Relaxed point defects in Ca3In2P4 (Pnnm)

Each is one defect in a periodic cell, named by the atoms that it adds and removes. Nearby atoms may have rearranged, and its site needn't be the most stable one. Unless it was free, the lattice is the bulk crystal's, which may come from another functional.

One Ca vacancy (Ca47In32P64, charge -2), relaxed in r2SCAN:
143
Lattice="-13.0416 0 8.3769 -13.0416 0 -8.3769 0 -15.8041 0" pbc="T T T"
In -10.63 -14.361 -6.392
P -14.676 -14.737 -6.275
Ca -11.443 -11.007 -6.306
P -14.772 -10.612 -6.281
Ca -16.3 -7.914 -6.279
Ca -9.762 -7.911 -6.27
P -11.329 -5.193 -6.28
Ca -14.538 -4.824 -6.28
In -15.415 -1.411 -6.273
P -11.401 -1.078 -6.301
Ca -19.564 -15.79 -4.177
Ca -13.004 -15.799 -4.219
P -18 -13.093 -4.185
P -11.489 -13.099 -4.213
Ca -14.776 -12.722 -4.193
Ca -8.3 -12.723 -4.224
In -13.93 -9.309 -4.192
In -7.438 -9.281 -4.202
P -17.925 -8.993 -4.186
P -11.394 -8.987 -4.188
P -14.692 -6.823 -4.182
P -8.169 -6.783 -4.175
In -18.665 -6.508 -4.18
In -12.149 -6.507 -4.186
Ca -17.821 -3.08 -4.17
Ca -11.259 -3.08 -4.205
P -14.587 -2.721 -4.183
P -8.052 -2.733 -4.18
P -21.18 -14.725 -2.12
P -14.6 -14.736 -2.112
P -8.127 -14.713 -2.089
In -17.136 -14.4 -2.102
In -10.669 -14.401 -2.116
In -4.166 -14.411 -2.096
Ca -18.185 -11.023 -2.074
Ca -11.535 -10.994 -2.102
Ca -5.036 -10.989 -2.1
P -21.307 -10.601 -2.143
P -14.745 -10.619 -2.098
P -8.239 -10.607 -2.095
Ca -16.312 -7.942 -2.087
Ca -9.778 -7.897 -2.093
P -17.847 -5.197 -2.08
P -11.331 -5.189 -2.091
P -4.793 -5.196 -2.099
Ca -21.07 -4.815 -2.078
Ca -14.563 -4.824 -2.088
Ca -8.007 -4.81 -2.089
In -21.891 -1.372 -2.107
In -15.404 -1.398 -2.09
In -8.869 -1.395 -2.103
P -17.949 -1.056 -2.079
P -11.411 -1.089 -2.103
P -4.916 -1.094 -2.096
Ca -19.577 -15.544 0.001
P -24.784 -13.134 0
P -17.796 -13.058 0
P -11.479 -13.101 0
P -4.991 -13.097 0
Ca -14.777 -12.731 0
Ca -8.29 -12.717 0
Ca -1.751 -12.736 0
In -20.525 -9.408 0.001
In -13.929 -9.316 0.001
In -7.425 -9.307 0.001
In -0.885 -9.32 0.001
P -24.429 -8.986 0.001
P -17.955 -9.02 0.001
P -11.389 -8.987 0.001
P -4.879 -8.991 0.001
P -21.215 -6.846 0
P -14.694 -6.832 0
P -8.16 -6.814 0
P -1.637 -6.828 0
In -25.178 -6.508 0
In -18.689 -6.54 0
In -12.153 -6.508 0
In -5.618 -6.506 0
Ca -24.282 -3.074 0
Ca -11.266 -3.085 0.001
Ca -4.758 -3.09 0
Ca -17.893 -3.043 0.001
P -21.1 -2.707 0
P -14.571 -2.714 0.001
P -8.062 -2.708 0
P -1.566 -2.728 0.001
Ca -13.02 -0.008 0
Ca -6.522 0 0
Ca -0.014 -0.018 0
P -21.18 -14.725 2.122
P -14.6 -14.736 2.114
P -8.127 -14.713 2.092
In -17.136 -14.4 2.101
In -10.669 -14.401 2.116
In -4.166 -14.411 2.095
Ca -18.185 -11.023 2.076
Ca -11.535 -10.994 2.105
Ca -5.037 -10.989 2.102
P -21.307 -10.6 2.144
P -14.745 -10.619 2.098
P -8.24 -10.607 2.095
Ca -16.312 -7.942 2.088
Ca -9.778 -7.897 2.094
P -17.847 -5.197 2.08
P -11.331 -5.189 2.092
P -4.793 -5.196 2.099
Ca -21.071 -4.815 2.076
Ca -14.562 -4.824 2.087
Ca -8.007 -4.809 2.088
In -21.891 -1.372 2.108
In -15.405 -1.398 2.092
In -8.869 -1.395 2.105
P -17.95 -1.056 2.079
P -11.411 -1.089 2.102
P -4.915 -1.095 2.096
Ca -19.564 -15.79 4.178
Ca -13.003 -15.798 4.22
P -18.001 -13.094 4.186
P -11.489 -13.098 4.213
Ca -14.776 -12.722 4.193
Ca -8.3 -12.724 4.225
In -13.929 -9.309 4.193
In -7.438 -9.282 4.204
P -17.925 -8.993 4.188
P -11.394 -8.987 4.189
P -14.692 -6.823 4.181
P -8.168 -6.784 4.174
In -18.666 -6.508 4.179
In -12.149 -6.507 4.185
Ca -17.822 -3.08 4.171
Ca -11.259 -3.08 4.206
P -14.586 -2.721 4.184
P -8.052 -2.733 4.18
P -14.676 -14.737 6.277
Ca -11.44 -11.007 6.308
P -14.772 -10.612 6.281
Ca -16.3 -7.914 6.279
Ca -9.762 -7.911 6.271
P -11.329 -5.193 6.28
Ca -14.538 -4.824 6.279
In -15.415 -1.411 6.275
P -11.401 -1.078 6.301
In -10.63 -14.361 6.391
